Relaxed structures: C2 Ni5Ge3(100) on F-43m BP(110)

2 cells of Ni5Ge3(100) on 6 of BP(110), with [001] along [1-10]; the film is strained by +2.0% and +1.8% in the plane and −1.8% along its normal. The learned potential PET-MAD placed the film on the substrate, for up to three pairs of terminations. DFT then relaxed up to 6 Å on each side of the interface, with the rest of the substrate held and the rest of the film rigid, and the same atoms of each slab alone.

The interface (84 B, 36 Ge, 60 Ni and 84 P atoms), relaxed in r2SCAN+rVV10:
264
Lattice="6.4021 0 0 0 13.5809 0 0 0 48" pbc="T T F"
P 0.001 1.087 6.567
P 3.201 1.087 6.567
P 0.001 5.614 6.567
P 3.201 5.614 6.567
P 0.001 10.141 6.567
P 3.201 10.141 6.567
B 1.602 2.029 7.038
B 4.803 2.029 7.038
B 1.602 6.556 7.038
B 4.803 6.556 7.038
B 1.602 11.083 7.038
B 4.803 11.083 7.038
B 0 0.004 8.286
B 3.201 0.004 8.286
P 1.601 3.427 8.309
P 4.802 3.427 8.309
B 0 4.531 8.286
B 3.201 4.531 8.286
P 1.601 7.954 8.309
P 4.802 7.954 8.309
B 0 9.058 8.286
B 3.201 9.058 8.286
P 1.601 12.481 8.309
P 4.802 12.481 8.309
P 0.001 1.128 9.906
P 3.202 1.128 9.906
B 1.602 2.262 9.919
B 4.803 2.262 9.919
P 0.001 5.655 9.906
P 3.202 5.655 9.906
B 1.602 6.789 9.919
B 4.803 6.789 9.919
P 0.001 10.182 9.906
P 3.202 10.182 9.906
B 1.602 11.316 9.919
B 4.803 11.316 9.919
B 0 0 11.513
B 3.201 0 11.513
P 1.601 3.395 11.513
P 4.802 3.395 11.513
B 0 4.527 11.513
B 3.201 4.527 11.513
P 1.601 7.922 11.513
P 4.802 7.922 11.513
B 0 9.054 11.513
B 3.201 9.054 11.513
P 1.601 12.449 11.513
P 4.802 12.449 11.513
P 0 1.132 13.113
P 3.201 1.132 13.113
B 1.601 2.264 13.113
B 4.802 2.264 13.113
P 0 5.659 13.113
P 3.201 5.659 13.113
B 1.601 6.79 13.113
B 4.802 6.79 13.113
P 0 10.186 13.113
P 3.201 10.186 13.113
B 1.601 11.317 13.113
B 4.802 11.317 13.113
B 0 0 14.714
B 3.201 0 14.714
P 1.601 3.395 14.714
P 4.802 3.395 14.714
B 0 4.527 14.714
B 3.201 4.527 14.714
P 1.601 7.922 14.714
P 4.802 7.922 14.714
B 0 9.054 14.714
B 3.201 9.054 14.714
P 1.601 12.449 14.714
P 4.802 12.449 14.714
P 0 1.132 16.314
P 3.201 1.132 16.314
B 1.601 2.264 16.314
B 4.802 2.264 16.314
P 0 5.659 16.314
P 3.201 5.659 16.314
B 1.601 6.79 16.314
B 4.802 6.79 16.314
P 0 10.186 16.314
P 3.201 10.186 16.314
B 1.601 11.317 16.314
B 4.802 11.317 16.314
B 0 0 17.915
B 3.201 0 17.915
P 1.601 3.395 17.915
P 4.802 3.395 17.915
B 0 4.527 17.915
B 3.201 4.527 17.915
P 1.601 7.922 17.915
P 4.802 7.922 17.915
B 0 9.054 17.915
B 3.201 9.054 17.915
P 1.601 12.449 17.915
P 4.802 12.449 17.915
P 0 1.132 19.515
P 3.201 1.132 19.515
B 1.601 2.264 19.515
B 4.802 2.264 19.515
P 0 5.659 19.515
P 3.201 5.659 19.515
B 1.601 6.79 19.515
B 4.802 6.79 19.515
P 0 10.186 19.515
P 3.201 10.186 19.515
B 1.601 11.317 19.515
B 4.802 11.317 19.515
B 0 0 21.116
B 3.201 0 21.116
P 1.601 3.395 21.116
P 4.802 3.395 21.116
B 0 4.527 21.116
B 3.201 4.527 21.116
P 1.601 7.922 21.116
P 4.802 7.922 21.116
B 0 9.054 21.116
B 3.201 9.054 21.116
P 1.601 12.449 21.116
P 4.802 12.449 21.116
P 0.004 1.122 22.733
P 3.201 1.129 22.724
B 1.601 2.26 22.718
B 4.804 2.256 22.706
P 0.002 5.667 22.706
P 3.203 5.66 22.716
B 1.603 6.797 22.724
B 4.801 6.795 22.71
P 0 10.194 22.713
P 3.201 10.193 22.724
B 1.604 11.32 22.708
B 4.801 11.325 22.725
B 3.201 0.005 24.339
P 1.597 3.399 24.313
P 4.816 3.392 24.292
B 0.002 4.533 24.291
B 3.199 4.523 24.313
P 1.603 7.949 24.327
P 4.793 7.943 24.3
B 3.206 9.068 24.333
B 6.399 9.07 24.311
P 1.614 12.433 24.315
P 4.799 12.451 24.343
B 0.013 13.559 24.35
P 3.218 1.174 25.94
B 4.845 2.219 25.861
B 1.594 2.269 25.911
P 3.179 5.684 25.9
P 6.377 5.716 25.853
B 1.577 6.786 25.912
B 4.774 6.804 25.866
P 6.385 10.195 25.918
B 1.631 11.286 25.903
B 4.807 11.32 25.948
P 0.049 1.104 25.975
P 3.223 10.163 25.987
P 4.796 3.475 27.303
B 3.148 4.48 27.393
B 6.318 4.647 27.408
P 1.75 12.465 27.445
B 3.303 0.052 27.516
P 1.5 3.424 27.497
P 1.501 7.947 27.507
B 3.143 8.913 27.516
B 6.297 9.029 27.458
P 4.873 12.483 27.529
P 4.786 7.782 27.563
B 0.112 13.514 27.591
Ni 5.359 6.022 29.076
Ge 6.038 10.12 29.224
Ge 2.49 11.13 29.254
Ge 5.651 3.268 29.414
Ge 2.874 4.6 29.431
Ni 1.517 2.531 29.538
Ni 2.127 8.778 29.463
Ge 3.349 0.757 29.625
Ni 4.746 11.997 29.639
Ge 0.26 0.328 29.79
Ge 0.81 6.972 30.145
Ge 4.048 7.614 30.397
Ni 0.685 4.744 30.603
Ni 3.782 2.843 30.725
Ni 3.965 9.885 30.677
Ni 0.635 11.636 30.692
Ni 6.312 9.04 31.285
Ni 2.991 12.267 31.326
Ni 6.261 2.323 31.445
Ni 3.137 5.542 31.449
Ni 4.979 0.169 31.466
Ni 1.955 0.961 31.567
Ni 5.481 6.568 31.832
Ni 2.103 7.918 31.886
Ge 1.96 3.373 32.139
Ge 1.992 10.246 32.15
Ge 5.18 11.267 32.118
Ge 5.165 4.292 32.205
Ni 4.218 2.151 32.936
Ni 1.116 5.534 32.918
Ni 4.323 8.941 32.887
Ni 1.031 12.4 32.909
Ge 6.328 1.047 33.426
Ge 3.155 13.469 33.414
Ge 3.2 6.615 33.538
Ge 0.031 7.982 33.482
Ni 2.057 2.182 34.156
Ni 5.346 5.544 34.214
Ni 2.148 9.046 34.208
Ni 5.276 12.353 34.164
Ge 4.259 3.404 34.922
Ge 1.057 4.356 34.944
Ge 4.259 10.194 34.922
Ge 1.057 11.146 34.944
Ni 4.4 1.045 35.06
Ni 1.17 6.716 35.056
Ni 4.4 7.836 35.06
Ni 1.17 13.507 35.056
Ni 0.209 2.185 35.803
Ni 3.389 5.583 35.778
Ni 0.209 8.975 35.803
Ni 3.389 12.373 35.778
Ni 2.428 3.324 36.522
Ni 5.595 4.438 36.52
Ni 2.428 10.114 36.522
Ni 5.595 11.228 36.52
Ge 2.536 0.961 36.635
Ge 2.536 7.752 36.635
Ge 5.739 0.009 36.653
Ge 5.739 6.799 36.653
Ni 4.632 2.006 37.332
Ni 1.428 5.751 37.324
Ni 4.632 8.796 37.332
Ni 1.428 12.541 37.324
Ge 0.376 3.01 38.027
Ge 3.587 4.775 38.017
Ge 0.376 9.801 38.027
Ge 3.587 11.566 38.017
Ni 2.518 2.039 38.739
Ni 5.729 5.705 38.747
Ni 2.518 8.83 38.739
Ni 5.729 12.495 38.747
Ni 4.827 3.364 39.335
Ni 1.659 4.392 39.328
Ni 4.827 10.154 39.335
Ni 1.659 11.182 39.328
Ge 1.357 0.029 39.498
Ge 4.551 0.934 39.505
Ge 1.357 6.82 39.498
Ge 4.551 7.724 39.505
Ni 0.626 2.299 40.379
Ni 3.829 5.476 40.379
Ni 0.626 9.089 40.379
Ni 3.829 12.266 40.379
Ni 5.994 0.065 41.065
Ni 2.775 0.908 41.071
Ni 5.994 6.855 41.065
Ni 2.775 7.699 41.071
Ge 2.735 3.328 41.163
Ge 5.93 4.432 41.155
Ge 2.735 10.118 41.163
Ge 5.93 11.223 41.155
Ni 4.826 2.292 41.468
Ni 1.625 5.456 41.465
Ni 4.826 9.082 41.468
Ni 1.625 12.246 41.465

The strained slab of C2 Ni5Ge3(100) alone (36 Ge and 60 Ni atoms), relaxed in r2SCAN+rVV10:
96
Lattice="6.4021 0 0 0 13.5809 0 0 0 25.6" pbc="T T F"
Ge 6.022 3.284 6.631
Ge 2.816 4.568 6.63
Ge 6.02 10.074 6.629
Ge 2.816 11.359 6.627
Ni 1.762 2.319 7.309
Ni 4.964 5.523 7.3
Ni 1.761 9.108 7.309
Ni 4.964 12.314 7.302
Ge 0.5 0.225 7.648
Ge 0.498 7.018 7.639
Ge 3.714 0.83 7.697
Ge 3.716 7.622 7.7
Ni 4.07 3.135 7.996
Ni 0.874 4.718 8.001
Ni 4.068 9.927 7.997
Ni 0.873 11.505 8
Ni 6.316 2.342 8.918
Ni 3.131 5.484 8.926
Ni 6.314 9.133 8.917
Ni 3.127 12.275 8.924
Ni 5.208 0.033 9.445
Ni 1.957 0.971 9.441
Ni 5.214 6.821 9.444
Ni 1.951 7.759 9.44
Ge 2.118 3.394 9.559
Ge 5.319 4.415 9.564
Ge 2.116 10.184 9.56
Ge 5.317 11.206 9.565
Ni 4.228 2.258 10.317
Ni 1.045 5.514 10.338
Ni 4.227 9.045 10.317
Ni 1.043 12.307 10.337
Ge 6.387 1.253 11.031
Ge 3.188 6.585 11.025
Ge 6.387 8.045 11.031
Ge 3.188 13.373 11.026
Ni 2.126 2.292 11.68
Ni 5.324 5.512 11.68
Ni 2.126 9.081 11.68
Ni 5.324 12.302 11.68
Ge 4.257 3.425 12.393
Ge 1.055 4.378 12.414
Ge 4.257 10.216 12.393
Ge 1.055 11.168 12.414
Ni 4.398 1.067 12.53
Ni 1.168 6.738 12.527
Ni 4.398 7.857 12.53
Ni 1.168 13.528 12.527
Ni 3.387 5.604 13.249
Ni 3.387 12.395 13.249
Ni 0.207 2.206 13.274
Ni 0.207 8.996 13.274
Ni 2.426 3.345 13.992
Ni 5.593 4.459 13.99
Ni 2.426 10.135 13.992
Ni 5.593 11.25 13.99
Ge 5.737 0.03 14.124
Ge 2.534 0.983 14.106
Ge 5.737 6.82 14.124
Ge 2.534 7.773 14.106
Ni 4.63 2.027 14.802
Ni 1.426 5.772 14.794
Ni 4.63 8.818 14.802
Ni 1.426 12.562 14.794
Ge 0.374 3.032 15.497
Ge 3.585 4.797 15.488
Ge 0.374 9.822 15.497
Ge 3.585 11.587 15.488
Ni 2.516 2.061 16.21
Ni 5.727 5.726 16.218
Ni 2.516 8.851 16.21
Ni 5.727 12.517 16.218
Ni 4.825 3.385 16.805
Ni 1.657 4.414 16.798
Ni 4.825 10.176 16.805
Ni 1.657 11.204 16.798
Ge 1.355 0.051 16.968
Ge 4.549 0.956 16.975
Ge 1.355 6.841 16.968
Ge 4.549 7.746 16.975
Ni 0.625 2.32 17.849
Ni 3.827 5.497 17.849
Ni 0.625 9.111 17.849
Ni 3.827 12.288 17.849
Ni 5.992 0.086 18.535
Ni 2.773 0.93 18.541
Ni 5.992 6.877 18.535
Ni 2.773 7.72 18.541
Ge 2.733 3.349 18.634
Ge 5.928 4.454 18.626
Ge 2.733 10.14 18.634
Ge 5.928 11.244 18.626
Ni 4.824 2.313 18.939
Ni 1.623 5.477 18.935
Ni 4.824 9.104 18.939
Ni 1.623 12.268 18.935
